Relaxed surfaces of MgBi2O6 (P42/mnm)

Miller indices refer to the conventional cell with roughly a = 4.8 Å, c = 9.7 Å. A slab's termination, or an adsorbate's site, needn't be the most stable one. Unless it was free, the lattice is the bulk crystal's, which may come from another functional.

A (201) slab (32 Bi, 16 Mg and 96 O atoms), relaxed in r2SCAN:
144
Lattice="9.6859 0 0 0 20.1146 0 0 0 23.7174" pbc="T T F"
O 1.763 6.048 5.884
O 6.609 6.048 5.883
O 5.525 20.049 5.855
O 0.683 20.052 5.856
O 0.026 18.849 6.03
O 4.867 18.847 6.029
Bi 4.824 12.459 6.097
Bi 9.667 12.458 6.096
O 8.411 10.95 6.458
O 3.567 10.95 6.458
O 3.47 2.644 6.641
O 8.315 2.646 6.641
Mg 2.497 4.32 6.711
Mg 7.341 4.321 6.71
O 1.406 9.151 6.753
O 6.25 9.152 6.752
Bi 0.005 15.864 6.873
Bi 4.848 15.863 6.873
O 1.048 0.43 7.082
O 5.891 0.428 7.08
O 3.799 14.052 7.133
O 8.643 14.052 7.133
Bi 2.256 7.323 7.321
Bi 7.1 7.323 7.321
O 1.328 12.27 7.649
O 6.171 12.27 7.649
O 3.546 5.679 7.737
O 8.388 5.679 7.739
O 1.016 3.895 7.941
O 5.858 3.897 7.939
O 3.74 17.156 8.036
O 8.582 17.157 8.035
Mg 4.675 18.938 8.008
Mg 9.517 18.939 8.009
Bi 2.369 10.433 8.09
Bi 7.213 10.433 8.09
Bi 4.662 2.107 8.16
Bi 9.506 2.107 8.161
O 1.401 15.424 8.358
O 6.243 15.423 8.358
O 3.431 8.655 8.504
O 8.274 8.654 8.505
O 3.702 0.257 8.844
O 8.544 0.258 8.844
Mg 2.379 13.603 8.827
Mg 7.222 13.603 8.827
O 0.995 6.984 8.895
O 5.838 6.984 8.894
O 1.374 18.495 9.12
O 6.218 18.495 9.119
Bi 4.827 5.164 9.269
Bi 9.67 5.163 9.27
O 3.363 11.856 9.307
O 8.205 11.856 9.307
O 3.782 3.374 9.627
O 8.626 3.373 9.628
O 0.901 10.069 9.555
O 5.745 10.069 9.555
Bi 2.4 16.779 9.669
Bi 7.244 16.779 9.668
O 1.312 1.626 9.807
O 6.155 1.627 9.808
O 3.401 14.985 10.032
O 8.244 14.985 10.031
Mg 4.783 8.303 10.126
Mg 9.626 8.303 10.126
O 0.994 13.245 10.384
O 5.838 13.245 10.384
Bi 2.326 20.025 10.368
Bi 7.168 20.025 10.368
O 3.837 6.537 10.51
O 8.68 6.538 10.511
O 1.415 4.76 10.708
O 6.258 4.76 10.708
Bi 4.747 11.388 10.85
O 3.416 18.168 10.834
O 8.259 18.168 10.833
Bi 9.589 11.388 10.85
Mg 2.362 2.995 11.092
Mg 7.204 2.995 11.092
O 0.98 16.427 11.186
O 5.823 16.428 11.186
O 3.733 9.672 11.409
O 8.576 9.671 11.41
Bi 4.822 14.634 11.549
Bi 9.664 14.633 11.549
O 1.361 7.924 11.59
O 6.204 7.925 11.591
O 3.323 1.229 11.663
O 8.166 1.229 11.663
Bi 2.406 6.134 11.948
Bi 7.248 6.135 11.948
O 0.942 19.556 11.91
O 5.784 19.556 11.91
O 3.797 12.918 12.098
O 8.639 12.918 12.098
O 3.417 4.314 12.323
O 8.26 4.314 12.323
O 1.28 11.04 12.374
O 6.123 11.04 12.374
Mg 4.801 17.809 12.39
Mg 9.644 17.809 12.39
O 1.01 2.643 12.713
O 5.853 2.643 12.713
O 3.822 15.989 12.859
O 8.665 15.989 12.859
Bi 4.791 0.865 13.128
Bi 9.634 0.865 13.127
Bi 2.241 9.191 13.056
Bi 7.084 9.191 13.057
Mg 2.254 12.474 13.208
Mg 7.096 12.473 13.21
O 1.317 14.255 13.182
O 6.161 14.255 13.183
O 3.438 7.403 13.277
O 8.28 7.402 13.278
O 1.124 5.619 13.479
O 5.968 5.619 13.481
O 3.75 19.142 13.57
O 8.593 19.142 13.568
Bi 4.678 3.975 13.896
Bi 9.521 3.975 13.896
O 3.47 10.869 14.134
O 8.312 10.868 14.137
O 1.378 17.36 14.083
O 6.221 17.361 14.083
Bi 2.426 15.548 14.344
Bi 7.27 15.549 14.344
O 3.828 2.147 14.465
O 8.672 2.146 14.465
Mg 0.076 6.978 14.506
Mg 4.919 6.978 14.507
O 1.05 8.653 14.576
O 5.893 8.653 14.577
O 1.147 0.348 14.759
O 5.99 0.348 14.759
Bi 2.402 18.953 15.121
Bi 7.246 18.953 15.12
O 2.45 12.565 15.187
O 7.291 12.565 15.188
O 4.185 5.251 15.333
O 9.029 5.25 15.334
O 3.108 11.362 15.361
O 7.948 11.362 15.362

A (201) slab with H added as an adsorbate (32 Bi, 1 H, 16 Mg and 96 O atoms, net moment 1.7 μB), relaxed in r2SCAN with the first 44 atoms held:
145
Lattice="9.6859 0 0 0 20.1146 0 0 0 23.7174" pbc="T T F"
O 1.763 6.048 5.884
O 6.609 6.048 5.883
O 5.525 20.049 5.855
O 0.683 20.052 5.856
O 0.026 18.849 6.03
O 4.867 18.847 6.029
Bi 4.824 12.459 6.097
Bi 9.667 12.458 6.096
O 8.411 10.95 6.458
O 3.567 10.95 6.458
O 3.47 2.644 6.641
O 8.315 2.646 6.641
Mg 2.497 4.32 6.711
Mg 7.341 4.321 6.71
O 1.406 9.151 6.753
O 6.25 9.152 6.752
Bi 0.005 15.864 6.873
Bi 4.848 15.863 6.873
O 1.048 0.43 7.082
O 5.891 0.428 7.08
O 3.799 14.052 7.133
O 8.643 14.052 7.133
Bi 2.256 7.323 7.321
Bi 7.1 7.323 7.321
O 1.328 12.27 7.649
O 6.171 12.27 7.649
O 3.546 5.679 7.737
O 8.388 5.679 7.739
O 1.016 3.895 7.941
O 5.858 3.897 7.939
O 3.74 17.156 8.036
O 8.582 17.157 8.035
Mg 4.675 18.938 8.008
Mg 9.517 18.939 8.009
Bi 2.369 10.433 8.09
Bi 7.213 10.433 8.09
Bi 4.662 2.107 8.16
Bi 9.506 2.107 8.161
O 1.401 15.424 8.358
O 6.243 15.423 8.358
O 3.431 8.655 8.504
O 8.274 8.654 8.505
O 0.995 6.984 8.895
O 5.838 6.984 8.894
O 3.703 0.268 8.82
O 8.539 0.267 8.817
Mg 2.372 13.605 8.827
Mg 7.23 13.592 8.832
O 1.387 18.497 9.094
O 6.218 18.49 9.102
Bi 4.811 5.168 9.275
Bi 9.665 5.167 9.271
O 8.221 11.845 9.326
O 3.374 11.87 9.283
O 5.774 10.075 9.55
O 3.773 3.371 9.623
O 8.619 3.375 9.618
O 0.921 10.072 9.585
Bi 2.399 16.774 9.669
Bi 7.237 16.769 9.671
O 1.303 1.625 9.773
O 6.141 1.622 9.769
O 3.397 14.978 10.037
O 8.241 14.977 10.022
Mg 4.783 8.303 10.094
Mg 9.661 8.31 10.174
Bi 2.32 20.021 10.348
Bi 7.157 20.017 10.346
O 5.833 13.238 10.393
O 0.975 13.259 10.368
O 3.824 6.529 10.533
O 8.701 6.541 10.537
O 1.407 4.756 10.71
O 6.255 4.751 10.688
Bi 4.748 11.389 10.822
O 3.418 18.175 10.818
O 8.257 18.178 10.811
Bi 9.615 11.397 10.889
Mg 2.351 2.988 11.089
Mg 7.188 2.986 11.073
O 0.956 16.44 11.163
O 5.817 16.412 11.187
O 3.776 9.659 11.291
O 8.584 9.678 11.435
Bi 9.654 14.64 11.542
O 3.309 1.225 11.641
O 8.151 1.229 11.624
O 6.191 7.907 11.565
Bi 4.802 14.62 11.568
O 1.392 7.952 11.698
Bi 7.233 6.119 11.936
O 0.917 19.557 11.875
O 5.767 19.551 11.888
Bi 2.378 6.115 11.981
O 3.778 12.891 12.112
O 8.624 12.929 12.111
O 3.381 4.287 12.349
O 8.237 4.294 12.302
O 6.085 11.045 12.396
O 1.271 11.114 12.421
Mg 4.794 17.803 12.382
Mg 9.632 17.812 12.38
O 0.978 2.624 12.693
O 5.834 2.622 12.695
O 8.628 16.004 12.825
O 3.814 16 12.855
Bi 7.032 9.18 13.033
Bi 4.774 0.844 13.114
Bi 9.608 0.846 13.097
Bi 2.425 9.204 13.104
Mg 7.09 12.464 13.22
O 6.143 14.245 13.209
O 1.305 14.323 13.169
O 8.217 7.377 13.306
Mg 2.231 12.54 13.286
O 3.381 7.249 13.392
O 1.05 5.585 13.492
O 5.957 5.582 13.462
O 3.721 19.135 13.549
O 8.553 19.144 13.534
Bi 4.671 3.941 13.899
Bi 9.473 3.926 13.885
O 1.311 17.429 14.053
O 6.205 17.366 14.086
O 8.321 10.81 14.198
Bi 2.399 15.626 14.348
Bi 7.265 15.564 14.333
O 8.614 2.104 14.429
O 3.806 2.116 14.452
Mg 4.932 6.904 14.535
O 5.779 8.656 14.523
Mg 9.637 6.86 14.553
O 3.586 11.397 14.631
O 1.115 0.373 14.742
O 5.961 0.332 14.757
O 0.854 8.562 14.762
H 0.287 9.335 14.873
Bi 2.368 18.979 15.106
Bi 7.24 18.96 15.115
O 7.272 12.522 15.205
O 2.362 13.115 15.272
O 8.936 5.15 15.353
O 4.271 5.169 15.402
O 7.917 11.331 15.413
O 3.301 12.168 15.656

A (201) slab with H added as an adsorbate (32 Bi, 1 H, 16 Mg and 96 O atoms, net moment 1 μB), relaxed in r2SCAN with the first 44 atoms held:
145
Lattice="9.6859 0 0 0 20.1146 0 0 0 23.7174" pbc="T T F"
O 1.763 6.048 5.884
O 6.609 6.048 5.883
O 5.525 20.049 5.855
O 0.683 20.052 5.856
O 0.026 18.849 6.03
O 4.867 18.847 6.029
Bi 4.824 12.459 6.097
Bi 9.667 12.458 6.096
O 8.411 10.95 6.458
O 3.567 10.95 6.458
O 3.47 2.644 6.641
O 8.315 2.646 6.641
Mg 2.497 4.32 6.711
Mg 7.341 4.321 6.71
O 1.406 9.151 6.753
O 6.25 9.152 6.752
Bi 0.005 15.864 6.873
Bi 4.848 15.863 6.873
O 1.048 0.43 7.082
O 5.891 0.428 7.08
O 3.799 14.052 7.133
O 8.643 14.052 7.133
Bi 2.256 7.323 7.321
Bi 7.1 7.323 7.321
O 1.328 12.27 7.649
O 6.171 12.27 7.649
O 3.546 5.679 7.737
O 8.388 5.679 7.739
O 1.016 3.895 7.941
O 5.858 3.897 7.939
O 3.74 17.156 8.036
O 8.582 17.157 8.035
Mg 4.675 18.938 8.008
Mg 9.517 18.939 8.009
Bi 2.369 10.433 8.09
Bi 7.213 10.433 8.09
Bi 4.662 2.107 8.16
Bi 9.506 2.107 8.161
O 1.401 15.424 8.358
O 6.243 15.423 8.358
O 3.431 8.655 8.504
O 8.274 8.654 8.505
O 0.995 6.984 8.895
O 5.838 6.984 8.894
O 8.556 0.266 8.847
Mg 2.379 13.601 8.828
Mg 7.22 13.602 8.827
O 3.709 0.263 8.86
O 1.374 18.487 9.109
O 6.229 18.496 9.105
Bi 4.825 5.166 9.271
Bi 9.673 5.165 9.262
O 3.362 11.854 9.309
O 8.206 11.856 9.306
O 3.786 3.377 9.641
O 8.624 3.381 9.636
O 0.906 10.07 9.558
O 5.749 10.064 9.558
Bi 2.399 16.769 9.673
Bi 7.242 16.774 9.671
O 1.302 1.64 9.829
O 6.137 1.626 9.863
O 3.396 14.974 10.041
O 8.238 14.979 10.036
Mg 4.779 8.306 10.129
Mg 9.627 8.313 10.123
O 0.994 13.247 10.388
O 5.84 13.238 10.389
Bi 2.3 20.014 10.361
Bi 7.178 20.017 10.361
O 3.834 6.534 10.523
O 8.687 6.538 10.508
O 1.401 4.757 10.724
O 6.23 4.757 10.751
O 3.402 18.162 10.848
O 8.258 18.166 10.846
Bi 4.749 11.384 10.852
Bi 9.592 11.394 10.85
Mg 2.356 3.002 11.084
Mg 7.214 3.002 11.084
O 0.967 16.432 11.192
O 5.812 16.42 11.186
O 3.739 9.668 11.414
O 8.58 9.676 11.406
O 1.348 7.935 11.605
O 6.199 7.933 11.601
Bi 4.82 14.623 11.556
Bi 9.659 14.637 11.553
O 3.295 1.222 11.706
O 8.124 1.235 11.712
Bi 2.382 6.151 11.949
Bi 7.255 6.159 11.938
O 5.799 19.494 11.903
O 0.895 19.565 11.916
O 3.798 12.91 12.11
O 8.638 12.922 12.106
O 3.4 4.312 12.35
O 8.228 4.309 12.353
O 1.274 11.05 12.384
O 6.123 11.05 12.385
Mg 4.786 17.767 12.39
Mg 9.625 17.808 12.411
O 5.817 2.631 12.833
O 1.071 2.65 12.816
O 3.812 15.978 12.876
O 8.653 15.996 12.871
Bi 4.799 0.787 13.078
Bi 9.62 0.871 13.144
Bi 2.235 9.203 13.081
Bi 7.088 9.208 13.071
Mg 2.25 12.481 13.218
Mg 7.095 12.485 13.22
O 1.312 14.26 13.193
O 6.161 14.266 13.201
O 3.422 7.385 13.297
O 8.282 7.399 13.282
O 1.109 5.622 13.492
O 5.98 5.681 13.501
O 3.752 19.093 13.59
O 8.606 19.152 13.665
Bi 9.496 3.995 13.924
Bi 4.711 4.065 13.879
O 1.348 17.367 14.082
O 6.209 17.374 14.106
H 2.734 2.133 14.237
O 3.479 10.922 14.178
O 8.329 10.919 14.167
Bi 2.413 15.55 14.357
Bi 7.27 15.558 14.361
O 3.681 2.12 14.487
O 8.673 2.15 14.499
Mg 0.068 6.987 14.526
Mg 4.909 7.026 14.53
O 1.043 8.656 14.609
O 5.893 8.682 14.604
O 1.277 0.435 14.705
O 5.926 0.388 14.78
Bi 2.382 18.928 15.125
O 2.451 12.624 15.203
O 7.3 12.608 15.209
Bi 7.187 18.972 15.156
O 4.179 5.256 15.369
O 9.022 5.267 15.372
O 3.142 11.444 15.393
O 7.99 11.429 15.388

A (201) slab with H added as an adsorbate (32 Bi, 1 H, 16 Mg and 96 O atoms, net moment 1 μB), relaxed in r2SCAN with the first 44 atoms held:
145
Lattice="9.6859 0 0 0 20.1146 0 0 0 23.7174" pbc="T T F"
O 1.763 6.048 5.884
O 6.609 6.048 5.883
O 5.525 20.049 5.855
O 0.683 20.052 5.856
O 0.026 18.849 6.03
O 4.867 18.847 6.029
Bi 4.824 12.459 6.097
Bi 9.667 12.458 6.096
O 8.411 10.95 6.458
O 3.567 10.95 6.458
O 3.47 2.644 6.641
O 8.315 2.646 6.641
Mg 2.497 4.32 6.711
Mg 7.341 4.321 6.71
O 1.406 9.151 6.753
O 6.25 9.152 6.752
Bi 0.005 15.864 6.873
Bi 4.848 15.863 6.873
O 1.048 0.43 7.082
O 5.891 0.428 7.08
O 3.799 14.052 7.133
O 8.643 14.052 7.133
Bi 2.256 7.323 7.321
Bi 7.1 7.323 7.321
O 1.328 12.27 7.649
O 6.171 12.27 7.649
O 3.546 5.679 7.737
O 8.388 5.679 7.739
O 1.016 3.895 7.941
O 5.858 3.897 7.939
O 3.74 17.156 8.036
O 8.582 17.157 8.035
Mg 4.675 18.938 8.008
Mg 9.517 18.939 8.009
Bi 2.369 10.433 8.09
Bi 7.213 10.433 8.09
Bi 4.662 2.107 8.16
Bi 9.506 2.107 8.161
O 1.401 15.424 8.358
O 6.243 15.423 8.358
O 3.431 8.655 8.504
O 8.274 8.654 8.505
O 0.995 6.984 8.895
O 5.838 6.984 8.894
O 3.7 0.263 8.847
Mg 2.376 13.601 8.828
Mg 7.222 13.602 8.827
O 8.559 0.269 8.851
O 1.37 18.488 9.114
O 6.223 18.495 9.112
Bi 4.833 5.172 9.267
Bi 9.669 5.165 9.267
O 3.361 11.855 9.308
O 8.205 11.854 9.309
O 3.785 3.39 9.617
O 8.628 3.378 9.64
O 0.91 10.064 9.562
O 5.748 10.064 9.557
Bi 2.398 16.771 9.673
Bi 7.242 16.774 9.674
O 1.297 1.641 9.831
O 6.153 1.641 9.829
O 3.394 14.976 10.037
O 8.237 14.977 10.04
Mg 4.777 8.303 10.129
Mg 9.628 8.308 10.129
O 0.993 13.242 10.389
O 5.839 13.244 10.388
Bi 2.305 20.018 10.363
Bi 7.161 20.023 10.365
O 3.826 6.53 10.515
O 8.682 6.538 10.51
O 6.258 4.757 10.728
O 1.377 4.743 10.75
Bi 4.75 11.39 10.848
O 3.403 18.167 10.844
Bi 9.593 11.387 10.854
O 8.249 18.166 10.854
Mg 2.396 3.008 11.023
Mg 7.209 3 11.102
O 0.965 16.428 11.191
O 5.807 16.43 11.189
O 3.742 9.667 11.408
O 8.581 9.671 11.408
O 3.318 1.232 11.649
O 1.345 7.915 11.62
O 6.191 7.922 11.604
Bi 4.816 14.632 11.552
Bi 9.659 14.63 11.557
O 8.173 1.243 11.695
Bi 7.25 6.15 11.943
O 0.91 19.554 11.936
O 5.774 19.552 11.932
Bi 2.389 6.134 11.959
O 3.795 12.916 12.104
O 8.64 12.913 12.111
O 3.413 4.317 12.325
O 8.293 4.309 12.352
O 1.283 11.045 12.381
O 6.117 11.048 12.382
Mg 4.778 17.8 12.394
Mg 9.622 17.789 12.409
O 5.867 2.632 12.767
O 1.226 2.61 12.901
O 3.803 15.987 12.864
O 8.647 15.988 12.875
Bi 4.766 0.853 13.118
Bi 2.257 9.202 13.071
Bi 7.077 9.201 13.073
Bi 9.572 0.802 13.178
Mg 2.251 12.479 13.217
Mg 7.091 12.48 13.217
O 1.311 14.258 13.199
O 6.153 14.259 13.195
O 3.425 7.372 13.3
O 8.286 7.399 13.277
H 2.015 2.416 13.478
O 1.117 5.621 13.548
O 5.994 5.612 13.498
O 3.727 19.136 13.59
O 8.553 19.1 13.658
Bi 4.687 3.987 13.889
Bi 9.439 4.087 14.022
O 1.356 17.362 14.096
O 6.161 17.355 14.101
O 3.495 10.925 14.165
O 8.318 10.916 14.174
O 3.668 2.174 14.342
Bi 2.422 15.548 14.356
Bi 7.254 15.552 14.357
O 8.703 2.203 14.486
Mg 0.07 7.048 14.541
Mg 4.924 6.969 14.52
O 5.882 8.646 14.596
O 1.064 8.695 14.61
O 1.155 0.37 14.783
O 5.947 0.389 14.783
Bi 2.381 18.933 15.138
O 2.465 12.612 15.207
O 7.289 12.613 15.206
Bi 7.14 18.935 15.167
O 4.197 5.231 15.353
O 8.962 5.388 15.44
O 3.162 11.439 15.384
O 7.98 11.434 15.39

A (201) slab with H added as an adsorbate (32 Bi, 1 H, 16 Mg and 96 O atoms, net moment 0.9 μB), relaxed in r2SCAN with the first 44 atoms held:
145
Lattice="9.6859 0 0 0 20.1146 0 0 0 23.7174" pbc="T T F"
O 1.763 6.048 5.884
O 6.609 6.048 5.883
O 5.525 20.049 5.855
O 0.683 20.052 5.856
O 0.026 18.849 6.03
O 4.867 18.847 6.029
Bi 4.824 12.459 6.097
Bi 9.667 12.458 6.096
O 8.411 10.95 6.458
O 3.567 10.95 6.458
O 3.47 2.644 6.641
O 8.315 2.646 6.641
Mg 2.497 4.32 6.711
Mg 7.341 4.321 6.71
O 1.406 9.151 6.753
O 6.25 9.152 6.752
Bi 0.005 15.864 6.873
Bi 4.848 15.863 6.873
O 1.048 0.43 7.082
O 5.891 0.428 7.08
O 3.799 14.052 7.133
O 8.643 14.052 7.133
Bi 2.256 7.323 7.321
Bi 7.1 7.323 7.321
O 1.328 12.27 7.649
O 6.171 12.27 7.649
O 3.546 5.679 7.737
O 8.388 5.679 7.739
O 1.016 3.895 7.941
O 5.858 3.897 7.939
O 3.74 17.156 8.036
O 8.582 17.157 8.035
Mg 4.675 18.938 8.008
Mg 9.517 18.939 8.009
Bi 2.369 10.433 8.09
Bi 7.213 10.433 8.09
Bi 4.662 2.107 8.16
Bi 9.506 2.107 8.161
O 1.401 15.424 8.358
O 6.243 15.423 8.358
O 3.431 8.655 8.504
O 8.274 8.654 8.505
O 0.995 6.984 8.895
O 5.838 6.984 8.894
O 3.705 0.278 8.787
O 8.524 0.274 8.787
Mg 2.37 13.617 8.836
Mg 7.229 13.619 8.819
O 1.403 18.493 9.079
O 6.234 18.504 9.08
Bi 4.826 5.161 9.285
Bi 9.668 5.167 9.263
O 3.338 11.857 9.322
O 8.188 11.862 9.315
O 3.766 3.38 9.624
O 8.631 3.385 9.637
O 0.898 10.075 9.575
O 5.75 10.066 9.579
O 1.31 1.604 9.748
O 6.143 1.65 9.748
Bi 2.414 16.769 9.682
Bi 7.25 16.782 9.669
O 3.422 14.975 10.031
O 8.244 14.984 10.045
Mg 4.774 8.289 10.102
Mg 9.606 8.311 10.108
Bi 2.354 20.008 10.328
Bi 7.152 20.037 10.327
O 0.983 13.277 10.419
O 5.857 13.27 10.391
O 3.807 6.529 10.52
O 8.688 6.531 10.523
O 1.384 4.757 10.728
O 6.271 4.757 10.734
Bi 4.77 11.446 10.825
Bi 9.592 11.433 10.844
O 3.473 18.198 10.765
O 8.271 18.207 10.783
Mg 2.307 2.976 11.094
Mg 7.246 3.011 11.141
O 0.986 16.44 11.188
O 5.825 16.457 11.163
O 3.775 9.685 11.441
O 8.562 9.706 11.441
O 8.171 1.239 11.571
O 3.328 1.257 11.591
O 1.332 7.933 11.572
O 6.184 7.874 11.552
Bi 4.846 14.666 11.581
Bi 9.64 14.668 11.608
O 0.955 19.509 11.818
O 5.769 19.616 11.856
Bi 2.355 6.131 11.959
Bi 7.288 6.103 11.982
O 3.82 12.927 12.121
O 8.664 12.906 12.174
O 1.333 11.064 12.349
O 3.353 4.327 12.354
O 6.145 11.076 12.384
Mg 4.857 17.845 12.427
Mg 9.621 17.812 12.385
O 8.278 4.331 12.503
O 0.915 2.599 12.64
O 5.845 2.671 12.725
O 3.746 16.041 12.76
O 8.636 16.053 12.832
Bi 2.296 9.235 12.922
Bi 7.035 9.204 12.93
Bi 9.682 0.83 13.003
Bi 4.757 0.887 13.104
O 3.415 7.432 13.244
O 8.28 7.511 13.224
Mg 2.258 12.516 13.213
O 1.324 14.279 13.244
O 6.159 14.295 13.231
Mg 7.087 12.531 13.267
O 3.638 19.207 13.407
O 1.063 5.736 13.533
O 5.978 5.65 13.517
O 8.59 19.152 13.509
Bi 4.655 4.002 13.897
O 6.032 17.382 14.04
Bi 9.601 4.035 14.125
O 3.467 10.9 14.123
O 1.4 17.403 14.101
O 8.191 10.827 14.197
Bi 2.463 15.631 14.331
O 3.747 2.208 14.409
Mg 0.121 7.253 14.421
Bi 7.168 15.801 14.362
O 8.4 1.585 14.501
Mg 4.894 7.029 14.459
O 5.893 8.706 14.496
O 1.164 8.876 14.513
O 1.146 0.336 14.722
O 5.742 0.28 14.812
Bi 2.481 19.011 15.089
Bi 7.659 19.88 15.239
O 4.181 5.306 15.329
O 7.048 12.339 15.335
O 2.364 12.425 15.281
O 7.651 11.161 15.425
O 3.009 11.262 15.371
O 8.986 5.858 15.518
H 8.078 5.926 15.821

A (201) slab (32 Bi, 16 Mg and 96 O atoms), relaxed in r2SCAN with the first 44 atoms held:
144
Lattice="9.6859 0 0 0 20.1146 0 0 0 23.7174" pbc="T T F"
O 1.763 6.048 5.884
O 6.609 6.048 5.883
O 5.525 20.049 5.855
O 0.683 20.052 5.856
O 0.026 18.849 6.03
O 4.867 18.847 6.029
Bi 4.824 12.459 6.097
Bi 9.667 12.458 6.096
O 8.411 10.95 6.458
O 3.567 10.95 6.458
O 3.47 2.644 6.641
O 8.315 2.646 6.641
Mg 2.497 4.32 6.711
Mg 7.341 4.321 6.71
O 1.406 9.151 6.753
O 6.25 9.152 6.752
Bi 0.005 15.864 6.873
Bi 4.848 15.863 6.873
O 1.048 0.43 7.082
O 5.891 0.428 7.08
O 3.799 14.052 7.133
O 8.643 14.052 7.133
Bi 2.256 7.323 7.321
Bi 7.1 7.323 7.321
O 1.328 12.27 7.649
O 6.171 12.27 7.649
O 3.546 5.679 7.737
O 8.388 5.679 7.739
O 1.016 3.895 7.941
O 5.858 3.897 7.939
O 3.74 17.156 8.036
O 8.582 17.157 8.035
Mg 4.675 18.938 8.008
Mg 9.517 18.939 8.009
Bi 2.369 10.433 8.09
Bi 7.213 10.433 8.09
Bi 4.662 2.107 8.16
Bi 9.506 2.107 8.161
O 1.401 15.424 8.358
O 6.243 15.423 8.358
O 3.431 8.655 8.504
O 8.274 8.654 8.505
O 0.995 6.984 8.895
O 5.838 6.984 8.894
O 3.693 0.273 8.78
O 8.519 0.272 8.781
Mg 2.37 13.614 8.832
Mg 7.226 13.617 8.816
O 1.404 18.488 9.072
O 6.235 18.502 9.077
Bi 4.827 5.161 9.292
Bi 9.668 5.167 9.273
O 3.356 11.861 9.302
O 8.205 11.867 9.295
O 3.763 3.375 9.612
O 8.63 3.378 9.631
O 0.893 10.086 9.558
O 5.742 10.076 9.564
O 1.299 1.597 9.737
O 6.137 1.643 9.734
Bi 2.412 16.769 9.677
Bi 7.248 16.783 9.666
O 3.426 14.975 10.008
O 8.247 14.984 10.025
Mg 4.773 8.29 10.115
Mg 9.615 8.311 10.119
Bi 2.35 20.007 10.329
Bi 7.152 20.038 10.326
O 0.969 13.268 10.395
O 5.836 13.253 10.362
O 3.81 6.532 10.516
O 8.691 6.535 10.523
O 1.404 4.767 10.706
O 6.287 4.763 10.711
Bi 4.755 11.431 10.825
Bi 9.583 11.425 10.839
O 3.472 18.187 10.758
O 8.27 18.2 10.781
Mg 2.311 2.981 11.087
Mg 7.253 3.019 11.148
O 5.82 16.44 11.148
O 0.982 16.431 11.174
O 3.759 9.696 11.409
O 8.555 9.71 11.392
O 6.204 7.893 11.538
O 3.342 1.25 11.569
O 8.161 1.234 11.563
O 1.364 7.958 11.553
Bi 4.838 14.649 11.558
Bi 9.634 14.659 11.588
O 0.957 19.504 11.807
O 5.766 19.6 11.839
Bi 2.366 6.138 11.968
Bi 7.29 6.107 11.995
O 3.79 12.917 12.071
O 8.637 12.906 12.125
O 3.367 4.32 12.325
O 1.301 11.063 12.336
O 6.138 11.089 12.348
Mg 4.848 17.831 12.416
Mg 9.625 17.813 12.389
O 8.272 4.334 12.488
O 0.931 2.578 12.588
O 5.845 2.662 12.714
O 3.739 16.009 12.738
O 8.633 16.037 12.81
Bi 7.029 9.211 12.944
Bi 0.009 0.855 13.001
Bi 2.274 9.227 12.968
Bi 4.766 0.878 13.096
O 3.437 7.457 13.243
O 8.282 7.529 13.218
Mg 2.249 12.501 13.196
O 1.304 14.266 13.206
O 6.144 14.278 13.191
Mg 7.085 12.52 13.258
O 3.638 19.201 13.392
O 5.913 5.661 13.458
O 1.082 5.754 13.518
O 8.597 19.169 13.5
Bi 4.646 3.995 13.883
O 6.016 17.344 14.015
O 8.226 10.804 14.12
O 3.477 10.873 14.059
O 1.405 17.379 14.08
Bi 9.533 4.126 14.205
Bi 2.453 15.594 14.316
Bi 7.156 15.77 14.34
O 3.749 2.188 14.391
O 8.403 1.606 14.492
Mg 4.904 7.023 14.488
Mg 0.064 7.194 14.484
O 5.868 8.721 14.491
O 1.11 8.831 14.528
O 1.137 0.311 14.725
O 5.759 0.256 14.791
Bi 2.481 18.992 15.076
O 2.449 12.487 15.201
Bi 7.684 19.903 15.243
O 4.141 5.292 15.303
O 8.826 5.683 15.331
O 3.106 11.301 15.317
O 7.145 12.365 15.275
O 7.773 11.174 15.369
